Relaxed point defects in LiGaSe2 (I-42d)

Each is one defect in a periodic cell, named by the atoms that it adds and removes. Nearby atoms may have rearranged, and its site needn't be the most stable one. Unless it was free, the lattice is the bulk crystal's, which may come from another functional.

Li in place of one Se atom (Ga12Li13Se23, charge -3), relaxed in r2SCAN:
48
Lattice="-8.8055 2.9352 -5.4191 -2.9352 8.8055 5.4191 2.9352 8.8055 -5.4191" pbc="T T T"
Li -5.817 8.88 -8.159
Li -5.348 14.161 -7.904
Ga -3.297 12.092 -7.846
Se -7.497 7.437 -7.003
Se -7.298 12.931 -6.714
Se -4.405 10.207 -6.515
Ga -6.722 5.72 -5.362
Ga -5.941 11.542 -5.288
Li -3.047 8.549 -5.186
Li -8.804 3.487 -5.112
Se 1.388 7.405 -4.129
Se -1.294 10.151 -4.07
Se -4.545 13.181 -4.114
Se -7.208 16.173 -4.077
Se -4.86 7.128 -4.025
Se -7.403 10.181 -3.974
Li -2.763 11.846 -2.812
Li -3.078 5.792 -2.729
Ga -5.944 8.742 -2.682
Ga -0.02 8.686 -2.664
Li -8.918 11.817 -2.719
Ga -5.881 14.646 -2.727
Se -1.38 1.48 -1.594
Se -4.401 10.246 -1.567
Se -1.317 13.513 -1.552
Se -7.426 13.408 -1.423
Se -4.427 16.057 -1.387
Se -1.572 7.394 -1.337
Se -7.413 7.517 -1.228
Se -4.207 4.207 -1.096
Se -10.264 10.537 -0.93
Li -5.914 11.742 -0.167
Li 0.037 11.86 -0.194
Ga -2.832 14.688 -0.159
Ga -3.06 8.894 -0.091
Ga -2.673 2.732 0.031
Li -5.778 5.896 0.008
Li -0.214 5.668 0.109
Ga -8.791 8.993 0.142
Li -8.78 12.129 0.278
Se -1.593 10.375 1.176
Se -4.343 13.272 1.155
Se -4.447 7.573 1.252
Se -0.99 3.609 1.402
Se -7.49 10.465 1.533
Ga -2.438 6.128 2.316
Ga -2.984 11.841 2.534
Li -5.966 8.869 2.645

Ga in place of one Se atom (Ga13Li12Se23, charge +1), relaxed in r2SCAN:
48
Lattice="-8.8055 2.9352 -5.4191 -2.9352 8.8055 5.4191 2.9352 8.8055 -5.4191" pbc="T T T"
Li -5.78 8.851 -8.286
Ga -2.984 11.575 -7.867
Li -6.232 14.996 -7.661
Se -7.399 7.435 -6.995
Se -7.287 12.976 -6.767
Se -4.413 10.181 -6.606
Ga -5.999 6.057 -5.704
Li -2.868 8.671 -5.283
Ga -5.858 11.649 -5.343
Ga 0.055 11.749 -5.33
Li -2.868 14.65 -5.332
Se -7.184 16.113 -4.155
Ga -6.681 4.41 -4.07
Se -4.603 7.239 -4.068
Se 1.313 7.316 -4.084
Se -4.483 13.159 -4.066
Se -7.269 10.238 -4.018
Se -1.322 10.27 -4.027
Li -8.811 11.794 -2.763
Ga -5.82 14.685 -2.771
Li -2.98 5.797 -2.72
Ga -5.859 8.79 -2.722
Ga -0.021 8.762 -2.697
Li -2.904 11.734 -2.684
Se -7.38 13.413 -1.454
Se -1.534 7.429 -1.383
Se -4.419 10.164 -1.373
Se -1.418 13.337 -1.363
Se -4.375 16.055 -1.407
Se -1.391 1.68 -1.325
Se -4.383 4.23 -1.262
Se -7.251 7.425 -1.298
Se -10.176 10.195 -1.338
Li -0.354 17.295 -0.383
Li -5.956 11.757 -0.112
Ga -2.959 14.657 -0.053
Li -0.019 5.924 -0.037
Ga -8.729 8.813 0.032
Ga -2.955 8.819 -0.014
Li 0.011 11.682 -0.046
Se -4.372 13.2 1.241
Se -1.596 10.3 1.319
Se -1.516 4.453 1.379
Se -4.271 7.381 1.41
Se -7.449 10.328 1.389
Ga -2.963 11.812 2.598
Ga -2.893 5.916 2.724
Li -5.834 8.896 2.739

Ga in place of one Se atom (Ga13Li12Se23, charge +3), relaxed in r2SCAN:
48
Lattice="-8.8055 2.9352 -5.4191 -2.9352 8.8055 5.4191 2.9352 8.8055 -5.4191" pbc="T T T"
Li -5.905 8.753 -8.252
Li -5.981 14.781 -8.05
Ga -2.641 11.276 -7.549
Se -7.446 7.304 -6.816
Se -7.275 13.071 -6.807
Se -4.493 10.228 -6.691
Ga -5.684 6.263 -5.757
Ga -5.89 11.76 -5.362
Li -2.949 14.694 -5.362
Ga -5.905 17.489 -5.429
Li -2.935 8.722 -5.225
Se -7.246 10.255 -4.087
Se -7.229 16.071 -4.066
Se -4.584 7.232 -3.953
Se 1.314 7.313 -4.02
Se -1.316 10.304 -4.05
Se -4.442 13.149 -4.043
Li -8.842 11.732 -2.873
Ga -5.729 14.697 -2.79
Li -2.89 5.785 -2.711
Ga -0.014 8.805 -2.688
Ga -5.912 8.851 -2.692
Li -2.862 11.733 -2.644
Se -1.473 1.662 -1.361
Se -1.533 7.466 -1.4
Se -4.427 10.181 -1.38
Se -7.394 13.35 -1.439
Se -4.409 4.285 -1.28
Se -7.322 7.43 -1.344
Se -10.199 10.219 -1.3
Se -1.424 13.373 -1.325
Se -4.429 16.069 -1.333
Li -0.365 17.396 -0.232
Li 0.021 11.698 -0.075
Li -5.801 11.81 -0.078
Li -0.061 5.982 -0.038
Ga -2.961 8.826 -0.038
Ga -2.944 14.689 -0.002
Ga -2.858 2.98 0.107
Ga -9.243 12.249 0.373
Se -1.583 10.287 1.292
Se -7.514 10.358 1.304
Se -4.308 13.207 1.309
Se -1.53 4.508 1.38
Se -4.306 7.388 1.359
Ga -2.947 11.726 2.611
Ga -2.994 5.91 2.682
Li -5.826 8.812 2.75

Ga in place of one Se atom (Ga13Li12Se23, charge +5), loosely relaxed in r2SCAN:
48
Lattice="-8.8055 2.9352 -5.4191 -2.9352 8.8055 5.4191 2.9352 8.8055 -5.4191" pbc="T T T"
Li -5.879 8.852 -8.234
Li -6.105 14.838 -8.016
Ga -2.676 11.276 -7.457
Se -7.502 7.411 -6.901
Se -7.245 13.067 -6.763
Se -4.484 10.184 -6.585
Ga -5.816 6.4 -5.755
Li -8.742 14.611 -5.493
Li 2.714 8.844 -5.406
Li -3 14.625 -5.396
Ga -5.898 11.751 -5.31
Ga -5.883 17.336 -5.307
Li -2.986 8.731 -5.023
Se -7.3 10.258 -4.063
Se 1.362 7.407 -4.005
Se -1.287 10.338 -4.01
Se -4.695 7.149 -3.904
Se -4.395 13.078 -3.944
Se -7.246 15.987 -3.94
Li -9.167 11.593 -3.17
Ga -0.314 14.566 -3
Ga -5.51 14.793 -2.846
Li -2.92 5.803 -2.679
Ga -6.004 8.815 -2.693
Ga -0.001 8.833 -2.653
Li -2.773 11.691 -2.514
Li -2.712 17.511 -2.441
Se -7.685 13.365 -1.52
Se -1.571 7.501 -1.424
Se -4.502 10.157 -1.441
Se -1.411 1.694 -1.336
Se -4.41 4.277 -1.281
Se -7.373 7.368 -1.328
Se -1.367 13.436 -1.252
Se -4.46 16.128 -1.232
Se -10.195 10.216 -1.078
Ga -8.451 11.526 -0.337
Li -5.536 12.075 -0.337
Li -0.091 6.043 -0.09
Ga -3.019 8.853 -0.107
Ga -2.857 2.965 0.084
Ga -2.895 14.783 0.053
Se -1.689 10.373 1.184
Se -1.551 4.561 1.321
Se -4.407 7.423 1.286
Se -4.318 13.328 1.316
Se -7.431 10.272 1.407
Ga -3 11.783 2.57

Ga in place of one Se atom (Ga13Li12Se23, charge -1), loosely relaxed in r2SCAN:
48
Lattice="-8.8055 2.9352 -5.4191 -2.9352 8.8055 5.4191 2.9352 8.8055 -5.4191" pbc="T T T"
Li -5.785 8.806 -8.111
Li -5.711 14.591 -8.05
Ga -3.339 12.028 -7.857
Se -7.305 7.288 -6.8
Se -7.232 13.007 -6.778
Se -4.377 10.238 -6.549
Li -8.731 14.644 -5.487
Li -8.751 8.793 -5.393
Ga -5.952 5.771 -5.303
Li -2.832 8.694 -5.343
Ga -5.856 11.63 -5.317
Ga -7.249 3.76 -4.609
Se 1.391 7.268 -4.097
Se -1.27 10.22 -4.056
Se -4.458 13.192 -4.097
Se -7.194 16.138 -4.115
Se -4.489 7.353 -4.022
Se -7.256 10.271 -3.931
Ga -5.794 14.698 -2.761
Li -2.947 5.862 -2.683
Ga -5.802 8.799 -2.669
Ga 0.075 8.752 -2.718
Li -2.917 11.683 -2.747
Li -8.757 11.844 -2.601
Se -1.508 1.595 -1.547
Se -10.272 10.083 -1.502
Se -4.294 16.093 -1.46
Se -1.45 13.274 -1.404
Se -7.228 13.434 -1.376
Se -4.342 4.263 -1.288
Se -1.414 7.438 -1.338
Se -7.272 7.459 -1.291
Se -4.374 10.182 -1.286
Li -0.331 17.311 -0.441
Ga -2.926 14.669 -0.064
Ga -2.878 2.883 -0.036
Li -5.783 5.854 0.007
Ga -8.818 8.85 -0.023
Ga -2.858 8.823 0.014
Li -5.924 11.771 -0.012
Se -1.47 4.283 1.348
Se -4.225 7.334 1.34
Se -7.754 10.553 1.271
Se -4.292 13.229 1.297
Se -1.512 10.313 1.357
Li -5.997 8.977 2.434
Ga -2.892 5.754 2.614
Ga -2.879 11.829 2.682

Ga in place of one Se atom (Ga13Li12Se23, charge -3), relaxed in r2SCAN:
48
Lattice="-8.8055 2.9352 -5.4191 -2.9352 8.8055 5.4191 2.9352 8.8055 -5.4191" pbc="T T T"
Li -5.782 8.8 -8.174
Li -6.096 14.76 -7.967
Se -7.304 7.292 -6.902
Se -4.381 10.288 -6.731
Se -7.39 13.03 -6.634
Li 2.69 8.739 -5.441
Li -8.737 8.756 -5.43
Li -2.879 8.817 -5.394
Ga -5.805 11.637 -5.412
Li -8.814 14.726 -5.393
Ga -6.077 5.708 -5.276
Se -4.471 7.365 -4.113
Se -1.269 10.267 -4.06
Se -4.423 13.173 -4.112
Se -7.136 16.144 -4.133
Ga -7.683 4.444 -4.033
Se 1.316 7.288 -4.026
Se -7.222 10.264 -4.001
Ga -6.083 3.048 -2.967
Li -3.024 5.85 -2.69
Ga -5.813 8.746 -2.742
Ga 0.003 8.79 -2.673
Li -2.845 11.746 -2.713
Ga -5.8 14.649 -2.748
Li -8.762 11.833 -2.637
Se -1.426 1.519 -1.48
Se -4.404 4.183 -1.414
Se -7.337 7.438 -1.388
Se -4.379 10.173 -1.375
Se -7.27 13.403 -1.38
Se -4.34 16.054 -1.385
Se -1.477 7.42 -1.333
Se -1.436 13.386 -1.332
Se -10.249 10.389 -1.162
Ga -2.839 2.966 -0.086
Li -5.805 5.793 -0.135
Ga -2.942 8.809 -0.001
Ga -8.691 8.902 0.007
Li -5.949 11.708 -0.043
Ga -2.982 14.646 0.019
Se -4.277 7.307 1.302
Se -1.568 10.288 1.325
Se -4.364 13.171 1.33
Se -1.554 4.444 1.366
Se -7.353 10.227 1.431
Li -5.799 8.754 2.64
Ga -2.914 11.782 2.695
Ga -2.777 5.983 2.765

Ga in place of one Se atom (Ga13Li12Se23, charge +2, atomic moments summing to 0.6 μB), relaxed in r2SCAN:
48
Lattice="-8.8055 2.9352 -5.4191 -2.9352 8.8055 5.4191 2.9352 8.8055 -5.4191" pbc="T T T"
Li -5.838 8.756 -8.155
Li -6.043 14.802 -8.01
Ga -2.995 11.559 -7.787
Se -7.394 7.245 -6.821
Se -7.267 13.04 -6.763
Se -4.444 10.177 -6.58
Ga -5.783 5.943 -5.721
Li -8.738 14.661 -5.445
Ga -5.862 11.703 -5.339
Ga -0.005 11.783 -5.33
Li -2.88 8.657 -5.238
Ga -6.41 3.512 -4.803
Se -7.258 10.238 -4.057
Se -4.412 13.167 -4.083
Se -7.164 16.145 -4.084
Se -4.616 7.155 -4.038
Se 1.333 7.275 -3.972
Se -1.324 10.272 -4.016
Li -8.797 11.793 -2.84
Ga -5.695 14.726 -2.808
Li -2.933 5.795 -2.71
Ga -5.892 8.773 -2.745
Ga 0 8.793 -2.663
Li -2.862 11.751 -2.656
Se -7.252 13.348 -1.551
Se -7.325 7.42 -1.359
Se -1.508 7.43 -1.377
Se -4.396 10.121 -1.436
Se -4.346 16.089 -1.363
Se -1.473 1.688 -1.332
Se -4.435 4.275 -1.31
Se -10.178 10.306 -1.272
Se -1.398 13.378 -1.304
Li -0.479 17.317 -0.306
Li -5.794 11.767 -0.16
Li -5.827 5.903 0.034
Li -0.022 5.911 -0.031
Ga -8.769 8.768 -0.016
Ga -2.938 8.815 -0.038
Ga -2.942 14.682 0.011
Se -1.588 10.305 1.292
Se -7.491 10.422 1.263
Se -4.337 13.197 1.287
Se -1.583 4.512 1.383
Se -4.317 7.437 1.395
Ga -2.959 11.753 2.62
Ga -2.988 5.958 2.714
Li -5.866 8.934 2.728

Ga in place of one Se atom (Ga13Li12Se23, charge +4, atomic moments summing to 0.6 μB), relaxed in r2SCAN:
48
Lattice="-8.8055 2.9352 -5.4191 -2.9352 8.8055 5.4191 2.9352 8.8055 -5.4191" pbc="T T T"
Li -5.893 8.799 -8.245
Li -6.019 14.819 -7.999
Ga -2.646 11.301 -7.482
Se -7.477 7.339 -6.868
Se -7.268 13.062 -6.792
Se -4.476 10.209 -6.649
Ga -5.735 6.317 -5.785
Ga -5.896 11.744 -5.356
Ga -5.887 17.468 -5.402
Ga 0.082 11.789 -5.291
Li -2.974 14.682 -5.341
Li -2.967 8.722 -5.126
Se -7.256 10.221 -4.113
Se 1.316 7.334 -4.016
Se -1.306 10.317 -4.024
Se -4.443 13.111 -3.997
Se -7.232 16.067 -4.045
Se -4.637 7.158 -3.935
Li -8.883 11.704 -3.009
Ga -0.167 14.68 -2.83
Ga -5.648 14.755 -2.837
Li -2.89 5.764 -2.708
Ga -5.93 8.831 -2.708
Ga -0.015 8.806 -2.673
Li -2.823 11.727 -2.595
Li -2.832 17.581 -2.544
Se -7.492 13.342 -1.469
Se -1.553 7.462 -1.417
Se -4.435 10.164 -1.421
Se -1.457 1.681 -1.333
Se -7.32 7.428 -1.32
Se -10.172 10.24 -1.266
Se -1.402 13.397 -1.288
Se -4.466 16.088 -1.285
Se -4.405 4.303 -1.24
Li -0.085 5.986 -0.069
Ga -2.974 8.828 -0.071
Li 0.034 11.679 -0.072
Li -5.74 11.834 -0.149
Li -0.308 17.491 -0.121
Ga -8.955 11.99 0.04
Ga -2.942 14.713 0.017
Se -4.354 7.424 1.345
Se -1.619 10.3 1.259
Se -7.506 10.391 1.329
Se -4.322 13.223 1.291
Se -1.534 4.542 1.39
Ga -2.974 11.732 2.587

Ga in place of one Se atom (Ga13Li12Se23, charge -2, atomic moments summing to 0.4 μB), relaxed in r2SCAN:
48
Lattice="-8.8055 2.9352 -5.4191 -2.9352 8.8055 5.4191 2.9352 8.8055 -5.4191" pbc="T T T"
Li -5.763 8.808 -8.168
Li -5.908 14.673 -8.053
Se -7.311 7.33 -6.877
Se -4.343 10.271 -6.692
Se -7.297 13.022 -6.714
Li -8.732 8.808 -5.428
Li -2.86 8.755 -5.397
Ga -5.795 11.623 -5.403
Li -8.764 14.657 -5.439
Ga -6.086 5.777 -5.25
Ga -7.641 4.197 -4.273
Se 1.376 7.282 -4.106
Se -4.481 7.366 -4.079
Se -1.256 10.245 -4.076
Se -4.443 13.167 -4.097
Se -7.161 16.097 -4.114
Se -7.21 10.278 -3.979
Ga -6.057 3.073 -2.832
Li -2.972 5.859 -2.713
Ga -5.793 8.776 -2.709
Ga 0.078 8.775 -2.721
Li -2.875 11.698 -2.746
Ga -5.827 14.612 -2.721
Li -8.756 11.816 -2.608
Se -1.518 1.615 -1.535
Se -4.369 4.248 -1.353
Se -7.286 7.418 -1.365
Se -1.43 7.442 -1.363
Se -1.425 13.305 -1.383
Se -4.327 16.03 -1.42
Se -10.247 10.152 -1.344
Se -4.366 10.177 -1.327
Se -7.299 13.4 -1.327
Li -0.302 17.457 -0.304
Ga -2.875 2.953 -0.048
Li -5.795 5.823 -0.038
Ga -8.725 8.803 0.011
Ga -2.873 8.824 -0.004
Li -5.958 11.709 -0.019
Ga -2.941 14.644 -0.031
Se -4.209 7.31 1.328
Se -4.317 13.189 1.285
Se -1.484 4.375 1.354
Se -7.433 10.227 1.386
Se -1.531 10.291 1.363
Li -5.846 8.761 2.584
Ga -2.838 5.838 2.686
Ga -2.894 11.823 2.685

Ga in place of one Li atom (Ga13Li11Se24, charge +2), relaxed in r2SCAN:
48
Lattice="-8.8055 2.9352 -5.4191 -2.9352 8.8055 5.4191 2.9352 8.8055 -5.4191" pbc="T T T"
Li -5.84 8.791 -8.072
Ga -2.933 11.619 -8.052
Li -5.927 14.716 -8.133
Se -7.358 7.221 -6.758
Se -7.299 13.132 -6.761
Se -4.419 10.343 -6.699
Ga -5.866 5.868 -5.474
Ga 2.929 8.806 -5.419
Ga -5.873 11.757 -5.378
Ga -0.031 11.751 -5.353
Li -8.774 14.692 -5.428
Li -2.994 8.72 -5.332
Ga -5.88 17.605 -5.337
Se -7.296 4.317 -4.067
Se 1.433 7.394 -4.084
Se -1.358 10.249 -4.068
Se -7.252 10.275 -4.075
Se -4.503 13.239 -4.068
Se -4.601 7.249 -3.983
Se -7.253 16.156 -4.027
Ga -0.1 14.692 -2.784
Li -2.909 5.85 -2.727
Ga -5.916 8.828 -2.701
Ga 0.011 8.891 -2.656
Li -2.954 11.743 -2.736
Li -8.768 11.775 -2.738
Ga -5.864 14.677 -2.705
Li -2.962 17.555 -2.749
Se -4.371 4.243 -1.395
Se -1.443 7.45 -1.408
Se -7.434 7.5 -1.374
Se -4.408 10.168 -1.384
Se -7.333 13.309 -1.351
Se -1.45 13.311 -1.377
Se -1.407 1.517 -1.341
Se -10.347 10.24 -1.341
Se -4.413 16.047 -1.329
Li -5.905 5.875 -0.087
Ga -2.925 8.812 -0.065
Ga -2.929 14.654 -0.08
Li -0.012 5.899 -0.02
Li -5.827 11.768 -0.007
Se -1.588 4.448 1.344
Se -4.321 7.356 1.273
Se -1.533 10.245 1.302
Se -7.438 10.292 1.345
Se -4.221 13.219 1.372
Ga -2.824 11.726 2.643

One interstitial Li atom (Ga24Li25Se48, charge +1), relaxed in r2SCAN:
97
Lattice="-8.8055 -8.8055 -5.4191 -8.8055 8.8055 5.4191 -5.8703 5.8703 -10.8382" pbc="T T T"
Se -13.105 -1.439 -14.922
Li -14.689 0.004 -13.554
Se -13.192 -4.273 -12.197
Se -19.079 1.571 -12.201
Se -13.212 1.576 -12.208
Li -11.82 -0.022 -10.854
Ga -8.808 3.03 -10.851
Ga -14.683 -2.926 -10.841
Ga -14.684 2.929 -10.848
Se -10.182 -4.418 -9.479
Se -13.326 -1.477 -9.474
Se -16.032 1.46 -9.492
Se -10.145 1.458 -9.492
Se -19.189 4.411 -9.503
Se -13.316 4.391 -9.497
Se -7.442 4.416 -9.471
Se -16.011 7.306 -9.527
Se -10.168 7.334 -9.491
Li -17.617 8.806 -8.358
Li -17.614 2.924 -8.15
Ga -20.588 5.857 -8.198
Li -11.754 -2.94 -8.126
Ga -14.683 -0.001 -8.127
Li -11.755 2.941 -8.128
Li -5.856 2.949 -8.126
Ga -14.658 5.865 -8.145
Ga -8.817 5.89 -8.119
Li -11.735 8.799 -8.132
Ga -8.809 0.001 -8.011
Se -10.281 -7.236 -6.778
Se -16.148 -1.367 -6.78
Se -13.202 1.352 -6.787
Se -7.33 1.383 -6.756
Se -16.123 4.485 -6.79
Se -10.273 4.51 -6.784
Se -19.048 7.209 -6.809
Se -13.206 7.22 -6.785
Se -7.339 7.236 -6.777
Se -16.175 10.408 -6.809
Se -10.291 -1.371 -6.75
Li -17.6 8.806 -5.549
Li -8.81 -8.794 -5.425
Li -8.807 -2.947 -5.403
Ga -11.766 0.006 -5.397
Ga -5.854 0.003 -5.41
Li -14.665 2.913 -5.419
Li -8.82 2.95 -5.403
Ga -17.613 5.773 -5.435
Ga -11.739 5.864 -5.423
Li -14.597 8.834 -5.436
Li -8.809 8.806 -5.423
Ga -11.734 11.734 -5.439
Se -10.391 -4.408 -4.068
Se -13.112 -1.473 -4.061
Se -7.232 -1.454 -4.07
Se -16.261 1.458 -4.073
Se -10.391 1.467 -4.067
Se -4.502 1.475 -4.071
Se -13.102 4.4 -4.08
Se -7.222 4.404 -4.075
Se -16.278 7.345 -4.07
Se -10.388 7.339 -4.076
Se -13.087 10.294 -4.058
Ga -11.744 -2.941 -2.716
Ga -5.89 -2.932 -2.723
Li -14.686 -0.002 -2.71
Li -8.815 0.003 -2.714
Li -2.932 0.006 -2.723
Ga -17.616 2.912 -2.712
Ga -11.746 2.94 -2.72
Ga -5.864 2.941 -2.717
Li -14.66 5.861 -2.718
Li -8.809 5.87 -2.724
Ga -11.736 8.805 -2.717
Se -10.272 -1.587 -1.369
Se -4.427 -1.552 -1.37
Se -13.212 1.584 -1.366
Se -7.333 1.576 -1.377
Se -16.164 4.305 -1.381
Se -10.279 4.293 -1.365
Se -4.401 4.291 -1.357
Se -13.222 7.457 -1.373
Se -10.273 10.165 -1.369
Li -11.742 -0.007 -0.037
Li -5.887 0.015 0.001
Ga -8.804 2.93 -0.038
Ga -2.939 2.932 -0.003
Ga -14.684 2.952 -0.043
Li -11.741 5.887 -0.035
Li -5.871 5.868 -0.009
Ga -8.805 8.806 -0.021
Li -11.743 11.731 -0.021
Se -13.344 4.439 1.306
Se -7.442 4.38 1.339
Se -10.164 7.334 1.342
Ga -8.761 5.889 2.642
Se -7.359 7.222 4.065

Li in place of one Ga atom (Ga23Li25Se48, charge -2), relaxed in r2SCAN:
96
Lattice="-8.8055 -8.8055 -5.4191 -8.8055 8.8055 5.4191 -5.8703 5.8703 -10.8382" pbc="T T T"
Se -13.074 -1.499 -14.88
Li -14.747 -0.06 -13.544
Se -13.165 -4.336 -12.214
Se -19.082 1.561 -12.221
Se -13.225 1.553 -12.2
Li -17.583 -0.013 -10.861
Ga -20.523 2.927 -10.854
Li -11.756 -0.048 -10.805
Ga -14.696 2.902 -10.832
Ga -8.799 2.961 -10.803
Li -11.761 5.828 -10.839
Li -5.883 5.873 -10.802
Se -19.137 4.399 -9.56
Se -10.187 -4.395 -9.469
Se -13.281 -1.415 -9.459
Se -10.167 1.465 -9.484
Se -13.337 4.38 -9.475
Se -7.479 4.434 -9.453
Se -16.051 7.326 -9.456
Se -10.228 7.33 -9.55
Se -16.026 1.468 -9.446
Li -11.75 8.792 -8.151
Li -11.798 -2.868 -8.134
Ga -14.566 -0.009 -8.148
Ga -8.806 0.014 -8.11
Li -17.625 2.929 -8.137
Li -11.745 2.927 -8.103
Li -5.813 2.989 -8.123
Ga -20.558 5.743 -8.109
Ga -14.685 5.852 -8.116
Ga -8.807 5.997 -8.099
Li -17.63 8.801 -8.108
Se -10.287 -7.227 -6.759
Se -16.123 -1.334 -6.792
Se -7.327 1.377 -6.781
Se -16.154 4.5 -6.755
Se -10.288 4.538 -6.802
Se -19.084 7.197 -6.804
Se -13.224 7.227 -6.77
Se -7.4 7.278 -6.787
Se -16.155 10.395 -6.77
Se -10.263 -1.34 -6.741
Se -13.219 1.409 -6.693
Li -8.809 -2.946 -5.423
Ga -11.747 0.021 -5.4
Ga -5.873 0.021 -5.407
Li -14.689 2.955 -5.368
Li -8.802 2.974 -5.397
Li -2.996 2.952 -5.439
Ga -17.64 5.872 -5.42
Ga -11.726 5.87 -5.425
Li -5.879 5.874 -5.418
Li -14.697 8.8 -5.42
Se -10.41 -4.404 -4.108
Se -13.112 -1.469 -4.068
Se -7.24 -1.475 -4.072
Se -16.275 1.467 -4.053
Se -7.29 4.353 -4.054
Se -16.271 7.332 -4.054
Se -10.373 7.325 -4.054
Se -13.092 10.257 -4.099
Se -10.379 1.474 -4.043
Se -4.547 1.462 -4.026
Se -13.089 4.421 -4.04
Ga -11.747 -2.949 -2.733
Ga -5.895 -2.948 -2.703
Li -14.69 -0.008 -2.712
Li -8.804 -0.003 -2.704
Li -2.952 0.008 -2.707
Ga -17.64 2.937 -2.706
Ga -11.734 2.943 -2.694
Ga -6.004 2.951 -2.741
Li -8.755 5.809 -2.717
Li -14.686 5.873 -2.697
Ga -11.739 8.802 -2.723
Se -10.268 -1.6 -1.378
Se -4.41 -1.594 -1.36
Se -13.217 1.573 -1.364
Se -16.143 4.276 -1.354
Se -4.447 4.278 -1.402
Se -13.219 7.462 -1.357
Se -7.359 1.528 -1.296
Se -10.296 4.294 -1.31
Se -10.289 10.159 -1.344
Li -11.716 0.003 -0.04
Ga -14.692 2.902 0.019
Ga -8.82 2.908 0.008
Ga -3.003 2.945 -0.028
Li -11.763 5.884 0.014
Li -5.878 5.865 -0.037
Ga -8.792 8.794 -0.025
Se -13.331 4.397 1.355
Se -7.461 4.4 1.35
Se -10.166 7.346 1.357
Ga -8.81 5.873 2.709
Se -7.347 7.225 4.073
